Relaxed surfaces of AgLaOTe (P4/nmm)

Miller indices refer to the conventional cell with roughly a = 4.3 Å, c = 10.0 Å. A slab's termination, or an adsorbate's site, needn't be the most stable one. Unless it was free, the lattice is the bulk crystal's, which may come from another functional.

A (001) slab (8 Ag, 8 La, 8 O and 8 Te atoms), relaxed in r2SCAN+rVV10 with the first 16 atoms held:
32
Lattice="5.9668 0 0 0 5.9668 0 0 0 35.388" pbc="T T F"
Te 4.475 0 13.768
Te 1.492 2.983 13.768
Ag 0 1.492 15.731
Ag 2.983 1.492 15.731
Ag 0 4.475 15.731
Ag 2.983 4.475 15.731
Te 1.492 0 17.694
Te 4.475 2.983 17.694
La 4.475 0 19.507
La 1.492 2.983 19.507
O 0 1.492 20.668
O 2.983 1.492 20.668
O 0 4.475 20.668
O 2.983 4.475 20.668
La 1.492 0 21.829
La 4.475 2.983 21.829
Te 1.492 0 7.944
La 4.475 0 9.661
La 1.492 2.983 9.661
O 3.028 1.537 10.799
O 5.922 1.537 10.799
O 3.028 4.43 10.799
O 5.922 4.43 10.799
La 1.492 0 11.857
La 4.475 2.983 12.043
Te 4.475 0 23.659
Te 1.492 2.983 23.659
Ag 3.037 1.545 25.617
Ag 5.914 1.545 25.617
Ag 3.037 4.422 25.617
Ag 5.914 4.422 25.617
Te 4.475 2.983 27.54

A (102) slab (12 Ag, 12 La, 12 O and 12 Te atoms), relaxed in r2SCAN+rVV10 with the first 16 atoms held:
48
Lattice="4.2192 0 0 0 12.9885 0 0 0 33.281" pbc="T T F"
Ag 1.055 2.709 14.235
O 1.055 9.204 14.235
Te 1.055 12.835 14.563
La 3.164 10.086 14.989
La 1.055 6.951 15.085
Te 3.164 4.202 15.51
Ag 3.164 1.339 15.839
O 3.164 7.833 15.839
O 1.055 6.462 17.442
Ag 1.055 12.957 17.442
Te 1.055 10.094 17.771
La 3.164 7.345 18.196
La 1.055 4.21 18.292
Te 3.164 1.46 18.718
O 3.164 5.092 19.046
Ag 3.164 11.586 19.046
Te 1.055 5.292 7.929
O 1.055 1.67 8.039
Ag 1.055 8.056 8.388
La 3.164 2.58 8.669
La 1.055 12.49 8.822
Te 3.164 9.793 8.894
Ag 3.164 6.492 9.385
O 3.164 0.354 9.505
Ag 1.055 5.387 10.89
O 1.055 11.984 11.109
Te 1.055 2.595 11.395
La 1.055 9.694 11.852
La 3.164 12.843 11.877
Te 3.164 6.973 12.237
Ag 3.164 4.164 12.631
O 3.164 10.579 12.643
O 1.055 3.717 20.638
Ag 1.055 10.131 20.65
Te 1.055 7.322 21.044
La 1.055 1.452 21.405
La 3.164 4.602 21.429
Te 3.164 11.701 21.886
O 3.164 2.311 22.172
Ag 3.164 8.909 22.391
O 1.055 0.953 23.776
Ag 1.055 7.804 23.896
Te 1.055 4.502 24.387
La 3.164 1.805 24.459
La 1.055 11.716 24.612
Ag 3.164 6.24 24.893
O 3.164 12.626 25.242
Te 3.164 9.004 25.353
